Relaxed structures: P4132 Nb3Al2C(110) on I4/mmm TiAl3(101)

2 cells of Nb3Al2C(110) on 8 of TiAl3(101), with [1-10] along [11-1]; the film is strained by +3.0% and −2.2% in the plane and +0.0% along its normal. The learned potential PET-MAD placed the film on the substrate, for up to three pairs of terminations. DFT then relaxed up to 6 Å on each side of the interface, with the rest of the substrate held and the rest of the film rigid, and the same atoms of each slab alone.

The strained slab of P4132 Nb3Al2C(110) alone (48 Al, 24 C and 72 Nb atoms), relaxed in r2SCAN+rVV10:
144
Lattice="-3.8156 9.3611 0 -13.3547 -4.6806 0 0 0 26.88" pbc="T T F"
Al -12.996 -3.072 6.508
Al -6.319 -0.732 6.508
Nb -13.431 -0.271 6.52
Nb -6.754 2.069 6.52
Nb -9.532 3.058 6.52
Al -16.645 3.519 6.509
Nb -2.855 5.398 6.52
Al -9.968 5.859 6.509
Al -8.814 0.307 7.044
Al -14.15 2.48 7.044
Al -2.137 2.647 7.044
Al -7.472 4.82 7.044
C -9.574 -3.287 7.498
C -2.897 -0.947 7.498
Nb -10.948 -1.526 7.713
Nb -4.271 0.814 7.713
Nb -12.015 4.313 7.713
Nb -5.338 6.653 7.713
Nb -11.482 1.394 7.94
Nb -4.804 3.734 7.94
Nb -8.008 -2.231 8.357
Nb -1.331 0.11 8.357
Nb -14.956 5.017 8.357
Nb -8.279 7.358 8.357
C -12.729 -0.341 8.451
C -6.052 1.999 8.451
C -10.235 3.128 8.451
C -3.557 5.468 8.451
Nb -14.821 0.224 8.945
Nb -8.143 2.564 8.945
Nb -13.145 -2.32 9.308
Nb -6.467 0.021 9.308
Nb -9.819 5.107 9.309
Nb -3.142 7.447 9.309
Al -9.402 0.022 9.646
Al -2.724 2.362 9.646
Al -13.562 2.765 9.646
Al -6.885 5.106 9.646
C -12.913 -4.457 9.704
C -6.235 -2.117 9.704
Al -10.409 -2.259 10.401
Al -3.732 0.082 10.401
Al -12.554 5.046 10.403
Al -5.877 7.386 10.403
Nb -12.262 0.182 10.517
Nb -5.585 2.522 10.517
Nb -10.703 2.605 10.518
Nb -4.025 4.946 10.518
Nb -7.692 -1.73 11.328
Nb -1.015 0.611 11.328
Nb -15.272 4.516 11.329
Nb -8.595 6.857 11.329
Al -14.69 -1.084 11.501
Al -8.013 1.256 11.501
Al -14.95 1.531 11.501
Al -8.273 3.872 11.501
Al -12.357 -2.168 12.186
Al -5.68 0.172 12.186
C -11.482 1.392 12.195
C -4.805 3.732 12.195
Al -10.605 4.955 12.189
Al -3.928 7.295 12.189
Nb -10.134 -0.371 12.6
Nb -3.456 1.97 12.6
Nb -12.83 3.159 12.601
Nb -6.153 5.499 12.601
Nb -9.577 -3.287 12.977
Nb -2.9 -0.946 12.977
C -8.375 -1.527 13.434
Nb -12.985 0.392 13.449
C -1.697 0.813 13.434
Nb -9.977 2.395 13.446
Nb -6.308 2.732 13.449
C -14.592 4.314 13.438
Nb -3.299 4.736 13.446
C -7.915 6.654 13.438
Nb -12.914 -4.454 13.874
Nb -6.236 -2.113 13.874
Nb -7.875 0.416 14.299
Nb -15.088 2.37 14.299
Nb -1.198 2.756 14.299
Nb -8.411 4.71 14.299
Al -11.626 -1.919 14.688
C -14.821 0.224 14.702
Al -4.949 0.421 14.688
C -8.144 2.564 14.702
Al -11.337 4.711 14.691
Al -4.66 7.051 14.691
Al -10.642 0.365 15.405
Al -12.322 2.426 15.403
Al -3.965 2.705 15.405
Al -5.645 4.766 15.403
Nb -8.747 -2.093 15.542
Nb -2.07 0.247 15.542
Nb -14.214 4.879 15.542
Nb -7.537 7.219 15.542
Nb -13.376 -0.204 16.352
Nb -6.699 2.136 16.352
Nb -9.588 2.99 16.351
Nb -2.911 5.331 16.351
Al -13.051 -3.153 16.475
Al -6.374 -0.813 16.475
Al -16.588 3.602 16.477
Al -9.91 5.942 16.477
C -9.574 -3.29 17.16
C -2.897 -0.949 17.16
Al -8.714 0.253 17.225
Al -14.25 2.534 17.227
Al -2.037 2.593 17.225
Al -7.572 4.874 17.227
Nb -10.938 -1.536 17.547
Nb -4.26 0.804 17.547
Nb -12.027 4.323 17.545
Nb -5.349 6.664 17.545
Nb -11.482 1.393 17.895
Nb -4.805 3.733 17.895
C -12.659 -0.338 18.43
C -5.981 2.002 18.43
C -10.309 3.127 18.427
C -3.632 5.467 18.427
Nb -8.244 -2.299 18.568
Nb -1.567 0.041 18.568
Nb -14.721 5.082 18.571
Nb -8.043 7.422 18.571
Nb -14.827 0.223 18.848
Nb -8.149 2.563 18.848
C -12.914 -4.456 19.244
Nb -13.149 -2.324 19.16
C -6.236 -2.116 19.244
Nb -6.472 0.016 19.16
Nb -9.819 5.11 19.166
Nb -3.142 7.45 19.166
Al -9.364 0.126 19.821
Al -2.686 2.467 19.821
Al -13.602 2.655 19.828
Al -6.925 4.995 19.828
Al -10.511 -2.208 20.353
Al -3.834 0.132 20.353
Nb -12.119 0.173 20.367
Nb -5.442 2.514 20.367
Nb -10.84 2.607 20.364
Nb -4.163 4.947 20.364
Al -12.453 4.994 20.35
Al -5.776 7.334 20.35
